Relaxed structures: amorphous Si31B24Al23Ti22 oxide

A learned potential made each cell by melting and quenching, and DFT then relaxed it at 0 K.

A cell of the glass, with its volume free (Al8B8O62Si11Ti8), relaxed in r2SCAN+rVV10:
97
Lattice="10.5494 0 0 0 10.5494 0 0 0 10.5494" pbc="T T T"
O 1.363 3.379 0.015
O 10.335 5.255 0.042
O 7.565 4.86 0.09
O 9.596 2.872 0.18
Al 6.155 0.436 0.332
O 7.307 1.775 0.434
O 8.137 7.446 0.403
Si 1.722 8.86 0.467
O 0.498 7.824 0.634
O 6.566 9.472 0.968
O 1.274 10.316 0.962
Ti 7.271 3.448 1.173
Si 0.246 6.318 1.203
O 4.618 0.781 1.407
Si 4.147 2.402 1.38
Al 3.405 6.714 1.404
O 5.491 3.319 1.538
O 3.046 8.517 1.487
O 1.808 5.908 1.597
Si 7.302 8.195 1.591
Al 10.049 2.418 1.894
O 6.122 7.073 1.985
B 0.34 10.3 2.022
O 10.026 0.745 2.074
O 0.501 3.769 2.337
O 9.806 6.397 2.436
O 3.11 2.872 2.52
Al 3.844 9.942 2.456
O 8.476 2.797 2.615
O 3.899 5.563 2.67
Ti 2.07 4.365 2.804
O 8.203 8.464 2.885
O 0.335 9.263 2.919
Ti 5.662 5.792 3.121
O 7.114 4.629 3.176
O 5.07 9.174 3.374
O 2.713 0.167 3.489
Ti 9.887 7.924 3.613
Si 8.065 3.592 3.995
O 6.458 0.36 4.214
B 6.006 9.607 4.233
O 0.559 2.07 4.277
O 0.761 6.938 4.407
O 1.513 4.524 4.598
O 9.401 4.15 4.687
O 5.644 6.301 4.789
Ti 1.925 0.924 4.901
O 7.244 2.673 5.022
Si 0.297 3.479 5.024
O 3.109 7.566 5.113
O 6.508 8.804 5.232
Si 7.23 1.088 5.446
O 9.471 8.397 5.4
O 3.012 2.146 5.732
O 8.69 0.574 5.792
Ti 1.717 6.373 5.762
Si 6.299 7.324 5.867
O 0.994 10.367 5.943
Al 9.885 9.948 6.195
O 7.63 6.697 6.41
Si 3.638 8.252 6.448
O 0.411 3.262 6.6
O 2.896 5.05 6.631
O 6.25 0.955 6.776
O 4.021 9.793 6.757
O 0.097 6.353 6.929
Al 9.146 7.37 6.913
Ti 3.31 3.366 7.037
O 5.083 7.591 6.954
O 2.387 7.739 7.38
O 4.999 3.082 7.741
B 10.538 2.898 7.843
O 9.474 9.056 7.768
O 7.171 9.15 8.04
Ti 5.43 9.647 8.027
Si 6.106 1.976 8.073
O 10.09 1.736 8.281
O 7.508 2.546 8.526
O 2.308 2.818 8.468
B 8.396 9.609 8.495
O 10.459 4.012 8.732
Al 0.007 5.803 8.658
O 8.875 6.443 8.705
B 2.02 7.671 8.713
O 5.59 0.724 9.154
O 1.5 6.534 9.169
O 6.261 6.663 9.278
O 4.865 8.586 9.359
Al 8.747 1.714 9.48
O 2.178 8.813 9.471
O 8.483 10.519 9.469
B 5.099 7.245 9.712
B 2.403 2.937 9.809
Si 7.718 6.317 9.867
B 0.055 3.826 10.204
O 3.58 2.614 10.44
O 4.191 6.568 10.442

A cell of the glass, with its volume free (Al9B9O65Si11Ti8), relaxed in r2SCAN+rVV10:
102
Lattice="11.1817 0 0 0 11.1817 0 0 0 11.1817" pbc="T T T"
Ti 3.26 2.922 0.057
O 10.093 3.333 0.188
Si 8.285 8.421 0.223
O 9.286 7.15 0.284
O 6.763 7.896 0.432
O 10.723 0.109 0.492
O 3.987 1.402 0.654
O 4.288 4.411 0.715
O 1.694 3.342 0.806
Ti 9.895 1.592 0.936
Si 3.531 5.921 0.904
B 6.134 6.793 0.927
O 0.108 5.715 0.968
Si 5.519 1.119 1.109
O 4.751 6.943 1.14
O 6.709 5.608 1.24
O 8.732 9.506 1.314
O 6.225 2.567 1.411
Si 10.386 6.996 1.46
Ti 0.255 3.986 1.553
O 0.034 8.364 1.638
Al 10.414 9.914 1.599
Al 5.812 4.213 1.732
O 8.469 1.189 1.916
O 2.666 5.737 2.233
O 10.943 2.246 2.311
O 5.802 0.291 2.48
O 2.198 0.63 2.85
O 9.644 6.462 2.816
O 10.647 10.817 3.155
Al 0.605 1.017 3.337
Ti 7.278 1.048 3.25
O 0.932 4.525 3.329
B 1.787 5.642 3.251
O 5.267 4.546 3.406
B 3.252 0.785 3.69
O 4.001 1.926 3.758
O 7.209 6.977 3.831
Si 8.831 7.092 4.085
Ti 5.571 6.288 4.233
O 1.686 6.61 4.19
O 7.14 2.424 4.303
O 4.01 7.26 4.288
O 9.25 8.609 4.262
Al 9.722 10.192 4.532
Al 4.467 3.363 4.56
O 3.523 10.913 4.582
O 8.117 11.107 4.648
B 2.72 7.337 4.741
O 0.76 2.002 4.764
O 2.984 4.144 5.087
Ti 1.281 3.63 5.22
O 9.243 6.276 5.416
O 8.993 3.695 5.784
O 5.729 5.7 5.836
O 2.354 8.083 5.828
O 5.79 0.194 5.865
O 10.654 10.695 5.851
Al 7.368 3.112 5.979
O 5.528 3.345 5.991
Si 4.196 11.065 6.033
Si 7.35 11.169 6.113
O 0.2 4.776 6.151
Si 9.779 5.006 6.262
O 3.465 1.148 6.772
B 5.629 4.578 6.81
O 7.818 1.436 6.873
O 4.128 9.705 6.899
O 7.853 9.92 6.962
B 2.161 1.387 7.123
O 1.692 2.712 7.14
Si 3.177 8.433 7.178
O 6.945 4.368 7.412
Si 11.085 10.813 7.367
O 1.352 0.359 7.48
O 4.089 7.142 7.574
O 4.563 4.792 7.728
O 9.457 5.378 7.838
B 3.739 5.85 7.827
O 11.087 9.388 8.111
O 9.973 0.467 8.191
O 2.431 5.536 8.23
O 7.052 7.214 8.242
Si 8.682 1.365 8.334
Al 7.757 5.633 8.349
O 2.158 8.713 8.383
Al 1.865 3.832 8.461
Ti 7.34 8.948 8.489
B 0.804 8.515 8.631
O 9.209 2.811 8.741
O 6.107 10.179 9.096
O 7.655 0.825 9.435
O 0.515 4.561 9.411
O 0.397 7.47 9.37
O 2.938 2.961 9.531
Ti 9.739 4.261 9.652
Al 1.393 6.121 9.655
B 6.611 0.012 9.862
O 8.427 9.052 9.895
O 8.221 5.058 9.959
O 2.65 6.192 10.814
O 6.147 0.261 11.096

A cell of the glass, with its volume free (Al8B8O62Si11Ti8), relaxed in r2SCAN+rVV10:
97
Lattice="10.8718 0 0 0 10.8718 0 0 0 10.8718" pbc="T T T"
Al 8.871 4.795 0.036
B 2.147 5.949 0.142
O 1.926 7.284 0.188
B 3.811 0.598 0.3
B 4.298 5.159 0.345
O 4.797 10.54 0.348
O 1.132 1.808 0.597
O 1.405 4.953 0.606
Al 7.055 7.947 0.727
O 5.432 7.612 1.182
Ti 0.274 3.695 1.347
O 7.456 0.375 1.443
O 3.301 1.168 1.455
B 2.163 1.907 1.51
O 9.607 5.082 1.572
O 3.924 5.547 1.578
O 7.96 8.686 1.984
Si 4.639 6.847 2.318
O 1.866 2.889 2.412
Si 8.103 10.17 2.549
O 9.687 10.616 2.568
O 3.432 7.708 2.977
O 10.431 3.431 3.093
Al 9.051 4.615 3.176
O 4.691 3.56 3.251
O 7.446 3.897 3.29
O 5.689 6.238 3.368
O 1.193 9.866 3.44
Si 10.64 10.508 3.857
Ti 5.984 4.572 4.018
O 7.467 10.409 4
Ti 2.425 8.682 4.1
O 8.823 5.944 4.247
O 5.368 1.193 4.279
Ti 1.239 3.175 4.269
Si 4.422 2.471 4.441
O 1.526 4.873 4.352
O 10.825 1.128 4.536
O 2.844 2.355 4.805
Al 7.005 0.954 4.879
O 9.984 9.523 4.949
O 8.537 1.853 5.093
B 9.857 2.012 5.109
O 3.449 9.68 5.128
O 3.844 5.608 5.519
O 10.572 3.116 5.618
O 5.336 3.336 5.601
O 2.076 7.642 5.65
Si 8.201 6.221 5.696
Al 2.089 5.766 5.782
O 6.543 5.767 5.774
O 8.169 7.828 5.973
Si 9.165 9.061 6.236
Si 5.051 6.15 6.429
O 4.848 7.788 6.605
O 6.521 1.108 6.708
Ti 3.363 8.788 6.723
O 8.992 5.355 6.76
O 8.395 10.302 6.947
Al 10.369 4.323 7.021
O 1.039 5.134 6.999
Al 5.511 2.574 7.164
O 10.343 8.639 7.284
O 3.984 1.989 7.663
Si 7.198 0.082 7.792
O 3.362 10.268 7.761
O 4.82 5.582 7.91
O 9.742 3.011 8.113
O 6.106 9.84 8.244
Si 3.077 0.887 8.309
O 1.458 1.143 8.291
B 10.052 8.01 8.443
O 6.273 3.381 8.456
O 2.746 7.765 8.589
O 8.749 7.764 8.835
Al 4.16 6.734 8.988
O 7.588 0.896 9.16
O 0.173 7.652 9.28
B 6.132 8.93 9.288
O 9.406 5.544 9.431
O 5.426 7.816 9.36
Ti 9.123 2.259 9.516
B 8.659 6.643 9.626
Si 1.61 8.177 9.73
O 10.087 0.731 9.847
Ti 0.967 0.599 9.961
O 3.176 0.921 9.98
Si 6.19 3.358 10.04
O 1.497 9.725 10.133
O 3.363 5.604 10.23
O 6.941 9.292 10.374
O 7.738 3.486 10.527
O 5.642 1.971 10.65
O 10.088 3.294 10.784
O 5.408 4.56 10.807
O 7.848 6.56 10.774
Ti 6.475 0.325 10.858

A cell of the glass, with its volume free (Al8B10O65Si11Ti8), relaxed in r2SCAN+rVV10:
102
Lattice="11.3369 0 0 0 11.3369 0 0 0 11.3369" pbc="T T T"
O 10.164 0.821 0.042
O 8.921 10.097 0.142
B 9.604 4.065 0.18
Al 7.378 2.165 0.521
Ti 6.939 5.091 0.481
O 10.18 7.718 0.549
Al 0.572 0.566 0.643
O 10.419 3.153 0.711
B 10.278 6.339 0.766
B 1.402 9.194 0.808
Ti 2.588 6.924 0.87
O 0.591 10.207 0.978
O 6.171 0.801 1.105
B 9.995 1.86 1.232
O 7.916 6.202 1.334
O 4.123 7.664 1.465
Si 3.535 1.439 1.57
O 3.873 3.021 1.562
O 6.443 3.414 1.59
O 1.253 8.059 1.635
O 8.671 1.76 1.794
O 5.217 5.452 1.783
O 1.986 1.123 1.869
O 2.163 5.432 1.857
O 10.813 6.049 2.004
O 11.01 1.313 2.071
Si 5.047 3.863 2.325
B 5.811 0.583 2.443
O 4.43 0.586 2.618
Si 4.964 6.916 2.637
Ti 0.815 5.121 3.026
Al 7.891 6.768 3.033
Ti 10.929 7.997 2.975
O 6.342 7.548 3.065
O 0.231 3.493 3.241
O 9.237 7.882 3.239
O 6.717 0.511 3.395
Al 8.395 0.967 3.425
Ti 1.018 1.821 3.403
O 9.473 10.955 3.689
O 0.046 9.547 3.806
O 4.728 3.885 3.866
O 7.942 5.258 3.851
O 3.961 6.714 3.889
B 10.719 10.728 4.027
O 2.438 2.422 4.193
O 0.393 6.721 4.208
O 0.237 0.442 4.654
O 8.737 2.085 4.659
O 1.839 4.868 4.845
Al 3.365 3.744 5.001
Si 8.141 4.976 5.418
Si 3.926 6.785 5.519
B 9.474 2.647 5.615
Si 1.162 6.183 5.581
O 9.373 3.989 5.851
O 8.809 6.402 5.938
O 2.384 7.159 5.972
O 4.939 7.907 6.037
O 6.81 4.514 6.148
O 4.183 5.293 6.099
Si 0.207 0.867 6.337
O 10.393 1.973 6.405
O 4.004 2.901 6.453
O 1.623 1.419 6.733
O 0.064 5.915 6.729
Al 5.315 4.101 6.871
Si 9.918 6.56 7.085
O 11.153 10.862 7.144
O 4.197 0.117 7.191
O 10.267 8.149 7.199
Al 3.232 1.554 7.342
O 6.435 10.132 7.423
Ti 5.73 8.472 7.564
O 6.948 7.226 7.979
Si 5.541 0.021 8.061
Ti 11.278 9.32 8.077
O 6.215 1.527 8.164
O 1.604 8.645 8.334
O 9.252 6.048 8.492
O 5.622 3.808 8.552
O 4.441 8.286 8.847
B 5.964 2.609 9.027
O 3.252 1.772 9.105
Si 7.901 6.696 9.169
Ti 2.82 8.216 9.577
O 5.299 10.879 9.601
O 10.651 9.281 9.765
O 8.339 7.986 10.043
O 7 5.76 10.147
B 2.728 1.299 10.229
O 6.017 2.377 10.421
O 2.597 6.599 10.422
O 1.463 1.064 10.566
O 7.92 0.811 10.736
Al 5.513 0.697 10.81
Si 9.509 8.773 10.794
B 8.979 0.106 11.141
O 10.001 5.368 11.2
O 2.411 9.056 11.198
O 3.744 0.975 11.315
O 8.266 3.739 11.329

A cell of the glass, with its volume free (Al8B8O64Si12Ti8), relaxed in r2SCAN+rVV10:
100
Lattice="11.1894 0 0 0 11.1894 0 0 0 11.1894" pbc="T T T"
O 9.151 2.506 0.17
Si 9.143 6.58 0.168
O 5.588 11.125 0.194
Si 2.696 2.641 0.35
O 8.554 5.087 0.463
Si 0.835 6.118 0.52
O 8.069 7.639 0.766
Si 9.441 1.121 0.949
O 10.586 6.754 0.893
O 3.14 4.053 1.016
O 6.019 5.791 1.005
Ti 7.063 4.343 1.14
Ti 6.311 7.576 1.137
O 3.997 7.542 1.396
O 2.178 1.667 1.527
O 6.141 2.241 1.637
O 10.855 1.031 1.658
O 1.597 5.624 1.877
O 8.268 0.797 2.043
B 2.685 4.82 2.06
O 3.976 9.918 2.494
Si 0.917 1.491 2.56
Si 6.86 1.188 2.719
Si 3.503 8.395 2.703
O 7.483 4.274 2.932
O 6.302 7.938 2.905
O 1.927 8.274 2.949
O 5.92 11.117 2.977
O 0.526 2.961 3.167
O 3.4 4.823 3.236
B 4.61 10.855 3.29
O 1.169 0.367 3.672
B 5.601 7.392 3.96
O 4.253 7.779 4.046
O 7.073 1.973 4.11
B 3.678 3.803 4.108
Si 7.855 3.387 4.226
O 3.974 0.24 4.326
O 2.907 2.734 4.349
O 9.412 3.079 4.34
Si 10.96 3.537 4.474
Al 1.389 8.056 4.542
O 11.074 5.123 4.643
O 6.135 6.551 4.845
Al 2.317 0.048 4.889
O 4.795 3.817 4.96
O 10.92 7.952 5.108
O 1.959 6.639 5.482
O 2.238 9.432 5.46
O 7.361 4.142 5.594
Al 5.734 5.101 5.697
O 0.264 2.873 5.876
Al 10.963 6.243 5.925
Ti 3.714 2.289 6.074
B 3.091 6.714 6.196
O 2.299 1.072 6.312
B 3.277 9.171 6.369
O 4.057 5.789 6.47
Al 10.656 8.764 6.665
O 4.121 10.139 6.671
O 6.75 10.506 6.845
O 9.399 5.709 6.873
O 3.442 7.903 6.91
O 11.084 10.376 6.944
O 5.088 1.395 6.989
Al 8.028 4.607 7.193
O 2.904 3.28 7.266
Si 5.288 11.047 7.344
Ti 1.148 2.497 7.362
O 6.347 5.351 7.445
O 9.057 8.369 7.37
O 0.115 7.255 7.467
B 10.633 0.123 7.83
O 6.167 8.021 7.93
Ti 7.491 9.223 7.868
Ti 5.052 6.635 7.95
O 0.199 1.166 8.217
Al 9.741 6.851 8.179
O 9.332 11.161 8.338
O 8.5 3.604 8.459
O 0.608 3.899 8.511
O 5.186 10.679 8.919
O 4.181 6.596 9.483
O 7.656 9.75 9.58
Si 8.472 11.144 9.723
O 7.426 1.222 9.786
B 0.914 3.912 9.826
O 9.245 6.764 9.767
Al 8.17 2.894 9.947
O 1.602 2.84 10.369
O 3.409 9.537 10.422
Si 4.994 10.011 10.384
O 0.544 4.952 10.637
O 6.623 3.435 10.673
O 4.032 2.076 10.798
Ti 3.482 7.757 10.791
O 5.597 8.543 10.825
O 1.784 7.222 10.974
O 9.399 11.109 11.027
Ti 5.757 1.737 11.067

A cell of the glass, with its volume free (Al9B9O65Si11Ti8), relaxed in r2SCAN+rVV10:
102
Lattice="10.9559 0 0 0 10.9559 0 0 0 10.9559" pbc="T T T"
O 3.895 5.692 0.043
O 0.242 10.353 0.036
O 8.962 8.769 0.057
Al 7.255 8.431 0.188
O 8.775 4.122 0.387
Al 9.154 5.806 0.382
O 2.507 10.538 0.428
Al 3.49 4.149 0.633
Si 9 2.531 0.666
Ti 6.247 0.922 0.862
O 1.764 4.03 0.951
O 7.82 1.736 1.426
O 10.46 2.492 1.355
O 1.46 7.971 1.443
O 6.614 8.009 1.731
Al 0.931 10.937 1.713
O 4.536 3.511 1.846
O 9.995 6.274 1.785
Ti 2.954 8.898 1.762
O 4.841 0.522 1.892
O 1.79 1.58 1.863
Si 0.946 3.006 1.864
Ti 0.372 7.087 2.617
O 10.516 0.168 2.722
Al 3.297 0.915 2.668
O 4.158 8.012 2.72
O 2.338 10.318 2.835
Si 5.759 8.036 3.085
Si 4.639 3.268 3.431
O 0.796 3.616 3.352
O 1.613 6.183 3.618
O 10.647 8.408 3.576
O 6.16 2.777 3.819
O 3.58 2.126 3.859
O 5.912 9.487 3.875
B 10.231 0.566 3.979
O 6.044 6.749 4.063
O 8.181 9.208 4.103
O 4.323 4.677 4.204
B 7.113 10.061 4.191
O 9.943 1.85 4.381
O 7.288 0.429 4.509
Ti 0.96 4.862 4.624
Si 9.691 9.103 4.661
Si 6.683 1.85 5.04
Si 5.225 5.73 5.039
O 10.327 5.698 5.007
O 10.207 10.579 4.999
O 7.84 2.719 5.883
O 5.435 1.543 6
O 0.668 3.294 6.041
O 6.14 4.833 6.048
O 4.268 6.645 5.989
O 9.694 8.172 5.977
Ti 9.869 2.397 6.125
O 2.034 5.136 6.297
Si 9.798 6.594 6.261
O 8.319 6.06 6.639
B 1.711 3.829 6.79
O 2.215 8.273 6.827
Ti 7.631 4.441 7.001
O 3.551 10.854 7.008
Ti 2.911 6.743 7.139
Si 4.897 0.728 7.29
O 9.87 1.111 7.297
O 9.421 3.783 7.42
O 0.582 10.441 7.374
O 10.826 6.42 7.492
Al 2.196 9.927 7.522
O 2.406 3.25 7.734
O 6.137 10.773 7.824
B 10.392 10.9 7.85
O 4.599 1.926 8.375
O 4.156 7.399 8.626
O 6.103 6.159 8.764
B 5.498 7.347 8.939
O 9.642 10.321 8.868
O 7.713 4.596 8.966
Si 0.234 6.679 9.035
O 1.861 6.438 9.082
Al 1.944 2.649 9.292
Ti 9.673 3.714 9.317
O 2.18 9.741 9.338
O 0.437 3.533 9.408
Al 5.962 10.153 9.401
B 7.178 5.74 9.503
O 0.019 8.178 9.527
O 6.19 8.375 9.544
O 1.463 1.06 9.686
B 4.624 2.245 9.676
O 10.191 5.732 9.899
O 4.376 10.536 9.874
O 9.143 2.11 10.04
Al 3.208 6.945 10.137
Si 10.11 9.408 10.123
O 3.518 2.932 10.207
B 1.53 10.78 10.215
B 3.327 9.799 10.296
O 5.713 1.985 10.466
O 7.647 6.461 10.587
O 3.591 8.496 10.919
O 6.827 10.309 10.952
